Relaxed structures: Ba0.5Pb0.5HfO3/Sr0.5Pb0.5HfO3 on Sr0.5Pb0.5HfO3(001)

Each layer is strained to the substrate's lattice, and an alloy is one ordered cell. In a superlattice, the layers' middles were held while the interfaces relaxed.

Bulk Ba0.5Pb0.5HfO3, strained in its (001) plane, started from a⁻a⁻c⁺ tilts (Ba0.5Pb0.5HfO3), relaxed in r2SCAN:
{"group": "Cmcm", "cell": {"a": 8.198, "b": 8.198, "c": 8.384}, "sites": [["Ba", "4c", 0, 0.0077, 0.75], ["Hf", "8d", 0.25, 0.25, 0], ["O", "8e", 0.2235, 0, 0], ["O", "8f", 0, 0.2753, 0.5242], ["O", "8g", 0.2199, 0.259, 0.25], ["Pb", "4c", 0, 0.4771, 0.25]]}

Bulk Ba0.5Pb0.5HfO3, strained in its (001) plane, started from a⁻a⁻c⁻ tilts (Ba0.5Pb0.5HfO3), relaxed in r2SCAN:
{"group": "P2/c", "cell": {"a": 5.797, "b": 5.797, "c": 8.391, "beta": 90.17}, "sites": [["Ba", "2e", 0, 0.4975, 0.25], ["Hf", "2a", 0, 0, 0], ["Hf", "2b", 0.5, 0.5, 0], ["O", "2e", 0, 0.0154, 0.75], ["O", "2f", 0.5, 0.4678, 0.75], ["O", "4g", 0.216, 0.2845, 0.0067], ["O", "4g", 0.2851, 0.2153, 0.4912], ["Pb", "2f", 0.5, 0.0222, 0.75]]}

A superlattice of the two layers (5 Ba, 24 Hf, 72 O, 12 Pb and 7 Sr atoms), relaxed in r2SCAN:
120
Lattice="5.797 0 0 0 5.797 0 0 0 49.6864" pbc="T T T"
Hf 2.926 2.901 0.005
Hf 5.791 5.788 -0.004
O 4.16 1.253 0.071
O 4.543 4.159 0.309
O 0.171 0.195 2.101
Pb 0.08 2.767 2.139
O 2.623 2.81 2.1
Ba 2.934 5.744 2.096
O 4.492 4.196 3.982
O 4.198 1.3 4.157
Hf 2.885 2.896 4.193
O 1.599 4.497 4.229
Hf 0.001 5.793 4.191
O 1.307 1.586 4.419
Ba 2.855 0.046 6.289
O 3.136 3.014 6.289
Pb 5.664 3.033 6.298
O 5.66 5.575 6.29
O 1.303 1.596 8.181
Hf 0 0 8.384
O 4.194 1.295 8.385
Hf 2.898 2.898 8.384
O 1.603 4.502 8.384
O 4.494 4.201 8.588
O 0.122 0.227 10.48
Pb 0.132 2.766 10.48
O 2.671 2.777 10.48
Ba 2.943 5.752 10.48
O 4.494 4.201 12.373
Hf 0 0 12.576
O 4.194 1.295 12.576
Hf 2.898 2.898 12.576
O 1.603 4.502 12.577
O 1.303 1.596 12.78
Ba 2.854 0.045 14.672
O 3.126 3.02 14.672
Pb 5.665 3.031 14.672
O 5.675 5.57 14.672
O 1.306 1.59 16.553
O 1.603 4.5 16.749
O 4.197 1.297 16.802
Hf 2.889 2.897 16.774
Hf 0.002 5.794 16.776
O 4.497 4.195 16.98
Pb 0.094 2.765 18.838
O 0.163 0.202 18.873
O 2.632 2.809 18.873
Ba 2.937 5.745 18.877
O 4.548 4.157 20.673
O 4.155 1.249 20.921
Hf 2.927 2.902 20.974
Hf 5.792 5.79 20.982
O 1.66 4.55 21.132
O 1.297 1.611 21.221
Sr 2.888 0.094 23.034
O 3.236 2.96 23.028
Pb 5.795 2.992 22.994
O 5.474 5.642 23.03
O 1.288 1.613 24.752
O 1.671 4.566 24.891
Hf 0.013 0 25.092
Hf 2.891 2.897 25.086
O 4.136 1.236 25.273
O 4.52 4.177 25.411
O 0.371 0.093 27.141
Pb 5.763 2.832 27.136
O 2.53 2.915 27.139
Sr 2.926 5.672 27.129
O 4.508 4.186 28.864
O 4.139 1.243 28.953
Hf 5.795 0.003 29.196
Hf 2.902 2.897 29.194
O 1.651 4.549 29.429
O 1.288 1.611 29.524
Sr 2.872 0.125 31.242
O 3.278 2.863 31.245
Pb 0.046 2.974 31.246
O 5.411 5.721 31.246
O 1.295 1.605 32.97
O 1.647 4.544 33.045
Hf 0 0 33.299
Hf 2.898 2.898 33.299
O 4.15 1.253 33.553
O 4.502 4.192 33.627
O 0.391 0.072 35.347
Pb 5.75 2.822 35.347
O 2.515 2.939 35.347
Sr 2.923 5.671 35.347
O 4.15 1.253 37.142
O 4.502 4.192 37.067
Hf 0 0 37.396
Hf 2.898 2.898 37.396
O 1.647 4.544 37.65
O 1.295 1.605 37.724
Sr 2.874 0.126 39.444
O 3.282 2.858 39.444
Pb 0.047 2.975 39.444
O 5.406 5.725 39.444
O 1.291 1.608 41.16
O 1.65 4.547 41.25
Hf 5.795 0 41.49
Hf 2.9 2.896 41.492
O 4.144 1.247 41.738
O 4.505 4.189 41.822
O 0.379 0.094 43.539
Pb 5.757 2.819 43.545
O 2.526 2.916 43.542
Sr 2.923 5.67 43.549
O 4.519 4.176 45.263
O 4.139 1.236 45.391
Hf 2.889 2.895 45.59
Hf 0.01 5.791 45.584
O 1.672 4.564 45.792
O 1.288 1.611 45.926
Sr 2.886 0.095 47.638
O 3.242 2.946 47.642
O 5.465 5.652 47.64
Pb 0.004 2.977 47.677
O 1.301 1.604 49.437
O 1.657 4.545 49.525
